Relaxed structures from a DFT study of the etch step *Cu + *F → CuF(g) (the Cu is an adatom, and takes F from the terrace) on Cu(111) with 1.1 F per nm² on its terrace

They can include metastable forms and reference structures, such as a clean host or a free molecule. Learned potentials proposed many of the starting structures, and made any amorphous part.

A slab (Cu65F), relaxed in r2SCAN+rVV10 with the first 32 atoms held:
66
Lattice="10.07 0 0 -5.035 8.7209 0 0 0 20" pbc="T T F"
Cu 0 1.454 6
Cu 2.518 1.454 6
Cu 5.035 1.454 6
Cu 7.553 1.454 6
Cu -1.259 3.634 6
Cu 1.259 3.634 6
Cu 3.776 3.634 6
Cu 6.294 3.634 6
Cu -2.517 5.814 6
Cu 0 5.814 6
Cu 2.517 5.814 6
Cu 5.035 5.814 6
Cu -3.776 7.994 6
Cu -1.259 7.994 6
Cu 1.259 7.994 6
Cu 3.776 7.994 6
Cu 1.259 0.727 8.056
Cu 3.776 0.727 8.056
Cu 6.294 0.727 8.056
Cu 8.811 0.727 8.056
Cu 0 2.907 8.056
Cu 2.517 2.907 8.056
Cu 5.035 2.907 8.056
Cu 7.552 2.907 8.056
Cu -1.259 5.087 8.056
Cu 1.259 5.087 8.056
Cu 3.776 5.087 8.056
Cu 6.294 5.087 8.056
Cu -2.518 7.267 8.056
Cu 0 7.267 8.056
Cu 2.518 7.267 8.056
Cu 5.035 7.267 8.056
Cu 2.512 0.003 10.09
Cu 5.031 0.005 10.095
Cu 10.062 -0.001 10.098
Cu -1.265 2.195 10.117
Cu 1.254 2.198 10.124
Cu 3.773 2.184 10.097
Cu 6.283 2.187 10.106
Cu -0.002 4.361 10.131
Cu 2.501 4.359 10.105
Cu 5.03 4.364 10.078
Cu 7.552 4.359 10.124
Cu -1.253 6.537 10.111
Cu 1.249 6.534 10.116
Cu 3.772 6.545 10.076
Cu 6.284 6.543 10.09
Cu 2.516 8.719 10.101
Cu -0.008 1.422 12.121
Cu 2.517 1.439 12.135
Cu 5.03 1.448 12.136
Cu 7.537 1.445 12.136
Cu 3.783 3.605 12.124
Cu -2.546 5.838 12.118
Cu 2.525 5.847 12.116
Cu 5.054 5.836 12.121
Cu -3.778 8.002 12.135
Cu -1.27 8.01 12.13
Cu 1.253 8.012 12.133
Cu -1.312 3.606 12.187
Cu 1.306 3.613 12.214
Cu 6.263 3.64 12.156
Cu -0.013 5.87 12.182
Cu 3.771 7.99 12.155
F -0.025 4.373 13.607
Cu 3.797 5.084 13.948

A slab (Cu65F), relaxed in r2SCAN+rVV10 with the first 32 atoms held:
66
Lattice="10.07 0 0 -5.035 8.7209 0 0 0 20" pbc="T T F"
Cu 0 1.454 6
Cu 2.518 1.454 6
Cu 5.035 1.454 6
Cu 7.553 1.454 6
Cu -1.259 3.634 6
Cu 1.259 3.634 6
Cu 3.776 3.634 6
Cu 6.294 3.634 6
Cu -2.517 5.814 6
Cu 0 5.814 6
Cu 2.517 5.814 6
Cu 5.035 5.814 6
Cu -3.776 7.994 6
Cu -1.259 7.994 6
Cu 1.259 7.994 6
Cu 3.776 7.994 6
Cu 1.259 0.727 8.056
Cu 3.776 0.727 8.056
Cu 6.294 0.727 8.056
Cu 8.811 0.727 8.056
Cu 0 2.907 8.056
Cu 2.517 2.907 8.056
Cu 5.035 2.907 8.056
Cu 7.552 2.907 8.056
Cu -1.259 5.087 8.056
Cu 1.259 5.087 8.056
Cu 3.776 5.087 8.056
Cu 6.294 5.087 8.056
Cu -2.518 7.267 8.056
Cu 0 7.267 8.056
Cu 2.518 7.267 8.056
Cu 5.035 7.267 8.056
Cu 2.513 0.004 10.087
Cu 5.04 0 10.122
Cu 10.066 0.003 10.088
Cu 1.256 2.184 10.089
Cu 3.773 2.185 10.09
Cu 6.284 2.191 10.1
Cu 8.806 2.184 10.091
Cu -0.006 4.378 10.112
Cu 2.514 4.378 10.114
Cu 5.031 4.363 10.071
Cu 7.539 4.365 10.1
Cu -1.256 6.538 10.122
Cu 1.258 6.542 10.134
Cu 3.76 6.537 10.114
Cu 6.289 6.542 10.09
Cu 2.501 8.719 10.112
Cu -0.007 1.459 12.129
Cu 2.505 1.452 12.131
Cu 7.553 1.468 12.128
Cu -1.271 3.628 12.128
Cu 1.245 3.603 12.113
Cu 3.754 3.608 12.122
Cu 6.304 3.629 12.138
Cu 5.047 5.847 12.122
Cu -3.78 8.007 12.131
Cu -1.297 8.017 12.121
Cu 3.797 8.023 12.113
Cu 5.022 1.476 12.154
Cu -2.543 5.815 12.154
Cu -0.052 5.792 12.185
Cu 2.573 5.783 12.219
Cu 1.253 8.051 12.185
F 1.238 6.553 13.605
Cu 5.002 4.381 13.955

A slab (Cu65F), relaxed in r2SCAN+rVV10 with the first 32 atoms held:
66
Lattice="10.07 0 0 -5.035 8.7209 0 0 0 20" pbc="T T F"
Cu 0 1.454 6
Cu 2.518 1.454 6
Cu 5.035 1.454 6
Cu 7.553 1.454 6
Cu -1.259 3.634 6
Cu 1.259 3.634 6
Cu 3.776 3.634 6
Cu 6.294 3.634 6
Cu -2.517 5.814 6
Cu 0 5.814 6
Cu 2.517 5.814 6
Cu 5.035 5.814 6
Cu -3.776 7.994 6
Cu -1.259 7.994 6
Cu 1.259 7.994 6
Cu 3.776 7.994 6
Cu 1.259 0.727 8.056
Cu 3.776 0.727 8.056
Cu 6.294 0.727 8.056
Cu 8.811 0.727 8.056
Cu 0 2.907 8.056
Cu 2.517 2.907 8.056
Cu 5.035 2.907 8.056
Cu 7.552 2.907 8.056
Cu -1.259 5.087 8.056
Cu 1.259 5.087 8.056
Cu 3.776 5.087 8.056
Cu 6.294 5.087 8.056
Cu -2.518 7.267 8.056
Cu 0 7.267 8.056
Cu 2.518 7.267 8.056
Cu 5.035 7.267 8.056
Cu 2.525 -0.001 10.127
Cu 10.064 0.006 10.086
Cu -1.26 2.183 10.09
Cu 1.253 2.185 10.089
Cu 3.764 2.187 10.094
Cu 6.289 2.184 10.094
Cu -0.002 4.38 10.119
Cu 2.509 4.362 10.067
Cu 5.026 4.367 10.098
Cu 7.548 4.364 10.092
Cu -1.255 6.547 10.125
Cu 1.249 6.543 10.121
Cu 3.772 6.543 10.093
Cu 6.283 6.545 10.101
Cu -0.007 8.716 10.115
Cu 2.498 8.713 10.12
Cu -0.011 1.451 12.129
Cu 5.032 1.489 12.106
Cu 7.556 1.47 12.13
Cu -1.278 3.622 12.13
Cu 1.239 3.608 12.128
Cu 3.795 3.627 12.129
Cu 6.293 3.638 12.134
Cu -2.556 5.801 12.112
Cu 2.546 5.821 12.108
Cu -3.803 8 12.136
Cu 3.787 8.002 12.13
Cu 2.501 1.48 12.157
Cu 0.001 5.742 12.204
Cu 5.024 5.815 12.163
Cu -1.329 8.035 12.179
Cu 1.309 8.036 12.179
F -0.017 7.296 13.567
Cu 2.517 4.357 13.954

A slab (Cu65F), relaxed in r2SCAN+rVV10 with the first 32 atoms held:
66
Lattice="10.07 0 0 -5.035 8.7209 0 0 0 20" pbc="T T F"
Cu 0 1.454 6
Cu 2.518 1.454 6
Cu 5.035 1.454 6
Cu 7.553 1.454 6
Cu -1.259 3.634 6
Cu 1.259 3.634 6
Cu 3.776 3.634 6
Cu 6.294 3.634 6
Cu -2.517 5.814 6
Cu 0 5.814 6
Cu 2.517 5.814 6
Cu 5.035 5.814 6
Cu -3.776 7.994 6
Cu -1.259 7.994 6
Cu 1.259 7.994 6
Cu 3.776 7.994 6
Cu 1.259 0.727 8.056
Cu 3.776 0.727 8.056
Cu 6.294 0.727 8.056
Cu 8.811 0.727 8.056
Cu 0 2.907 8.056
Cu 2.517 2.907 8.056
Cu 5.035 2.907 8.056
Cu 7.552 2.907 8.056
Cu -1.259 5.087 8.056
Cu 1.259 5.087 8.056
Cu 3.776 5.087 8.056
Cu 6.294 5.087 8.056
Cu -2.518 7.267 8.056
Cu 0 7.267 8.056
Cu 2.518 7.267 8.056
Cu 5.035 7.267 8.056
Cu -0.007 0.016 10.096
Cu 2.51 0.016 10.096
Cu 1.252 2.201 10.122
Cu 3.772 2.183 10.105
Cu 6.287 2.181 10.102
Cu 8.802 2.183 10.106
Cu -0.003 4.349 10.08
Cu 2.507 4.349 10.079
Cu 5.024 4.363 10.105
Cu 7.55 4.362 10.106
Cu -3.783 6.552 10.093
Cu -1.278 6.553 10.075
Cu 1.252 6.556 10.096
Cu 3.782 6.553 10.076
Cu 0.014 8.708 10.147
Cu 2.489 8.708 10.147
Cu -0.091 5.803 12.033
Cu 2.591 5.803 12.035
Cu -0.004 1.473 12.143
Cu 2.504 1.473 12.142
Cu 5.024 1.463 12.142
Cu 7.545 1.463 12.141
Cu 6.285 3.635 12.138
Cu -2.549 5.822 12.128
Cu 5.048 5.822 12.13
Cu -3.785 8.013 12.137
Cu -1.298 8.007 12.128
Cu 3.798 8.007 12.129
Cu -1.267 3.635 12.158
Cu 3.767 3.634 12.157
Cu 1.251 3.678 12.237
Cu 1.25 7.974 12.327
Cu 1.248 5.521 13.907
F 1.248 7.392 14.277

A slab (Cu65F), relaxed in r2SCAN+rVV10 with the first 32 atoms held:
66
Lattice="10.07 0 0 -5.035 8.7209 0 0 0 20" pbc="T T F"
Cu 0 1.454 6
Cu 2.518 1.454 6
Cu 5.035 1.454 6
Cu 7.553 1.454 6
Cu -1.259 3.634 6
Cu 1.259 3.634 6
Cu 3.776 3.634 6
Cu 6.294 3.634 6
Cu -2.517 5.814 6
Cu 0 5.814 6
Cu 2.517 5.814 6
Cu 5.035 5.814 6
Cu -3.776 7.994 6
Cu -1.259 7.994 6
Cu 1.259 7.994 6
Cu 3.776 7.994 6
Cu 1.259 0.727 8.056
Cu 3.776 0.727 8.056
Cu 6.294 0.727 8.056
Cu 8.811 0.727 8.056
Cu 0 2.907 8.056
Cu 2.517 2.907 8.056
Cu 5.035 2.907 8.056
Cu 7.552 2.907 8.056
Cu -1.259 5.087 8.056
Cu 1.259 5.087 8.056
Cu 3.776 5.087 8.056
Cu 6.294 5.087 8.056
Cu -2.518 7.267 8.056
Cu 0 7.267 8.056
Cu 2.518 7.267 8.056
Cu 5.035 7.267 8.056
Cu 2.51 0.004 10.097
Cu 5.03 0.001 10.108
Cu 7.542 0.001 10.108
Cu 10.062 0.004 10.097
Cu 1.251 2.186 10.101
Cu 3.768 2.188 10.107
Cu 6.286 2.184 10.101
Cu 8.805 2.188 10.108
Cu -0.009 4.363 10.089
Cu 2.512 4.364 10.089
Cu 5.024 4.364 10.107
Cu 7.549 4.364 10.108
Cu -1.265 6.544 10.1
Cu 1.252 6.547 10.089
Cu 3.767 6.544 10.101
Cu 6.286 6.545 10.097
Cu -0.01 1.453 12.134
Cu 2.509 1.453 12.133
Cu 5.026 1.459 12.14
Cu 7.543 1.459 12.139
Cu 1.25 3.625 12.13
Cu 6.285 3.638 12.14
Cu -2.532 5.822 12.133
Cu -0.022 5.827 12.128
Cu 2.52 5.826 12.132
Cu 5.031 5.822 12.133
Cu -3.786 7.999 12.135
Cu -1.273 8.003 12.133
Cu 3.772 8.003 12.134
Cu -1.261 3.643 12.156
Cu 3.76 3.643 12.154
Cu 1.25 7.991 12.157
Cu 1.243 5.092 13.991
F 1.237 5.055 15.735

A slab (Cu65F), relaxed in r2SCAN+rVV10 with the first 32 atoms held:
66
Lattice="10.07 0 0 -5.035 8.7209 0 0 0 20" pbc="T T F"
Cu 0 1.454 6
Cu 2.518 1.454 6
Cu 5.035 1.454 6
Cu 7.553 1.454 6
Cu -1.259 3.634 6
Cu 1.259 3.634 6
Cu 3.776 3.634 6
Cu 6.294 3.634 6
Cu -2.517 5.814 6
Cu 0 5.814 6
Cu 2.517 5.814 6
Cu 5.035 5.814 6
Cu -3.776 7.994 6
Cu -1.259 7.994 6
Cu 1.259 7.994 6
Cu 3.776 7.994 6
Cu 1.259 0.727 8.056
Cu 3.776 0.727 8.056
Cu 6.294 0.727 8.056
Cu 8.811 0.727 8.056
Cu 0 2.907 8.056
Cu 2.517 2.907 8.056
Cu 5.035 2.907 8.056
Cu 7.552 2.907 8.056
Cu -1.259 5.087 8.056
Cu 1.259 5.087 8.056
Cu 3.776 5.087 8.056
Cu 6.294 5.087 8.056
Cu -2.518 7.267 8.056
Cu 0 7.267 8.056
Cu 2.518 7.267 8.056
Cu 5.035 7.267 8.056
Cu 5.022 0 10.093
Cu 7.55 0.001 10.107
Cu 10.063 0.007 10.107
Cu 1.256 2.211 10.148
Cu 3.768 2.169 10.077
Cu 6.286 2.189 10.106
Cu 8.807 2.186 10.102
Cu 0.019 4.354 10.148
Cu 2.501 4.358 10.097
Cu 5.04 4.376 10.08
Cu 7.548 4.363 10.106
Cu -1.276 6.539 10.096
Cu 3.785 6.549 10.08
Cu 6.274 6.537 10.121
Cu 1.239 6.551 10.076
Cu -2.535 8.719 10.096
Cu 3.822 3.576 12.036
Cu 2.481 5.896 12.034
Cu 2.517 1.428 12.129
Cu 5.035 1.438 12.13
Cu -0.012 1.454 12.142
Cu 7.547 1.46 12.139
Cu -1.272 3.638 12.143
Cu -2.539 5.816 12.142
Cu -0.03 5.841 12.127
Cu -3.794 7.989 12.143
Cu -1.278 7.993 12.137
Cu 1.237 8.016 12.129
Cu 6.288 3.642 12.158
Cu 4.997 5.801 12.233
Cu 3.772 7.999 12.16
Cu 1.27 3.651 12.328
Cu 3.419 4.891 13.906
F 1.801 3.946 14.27
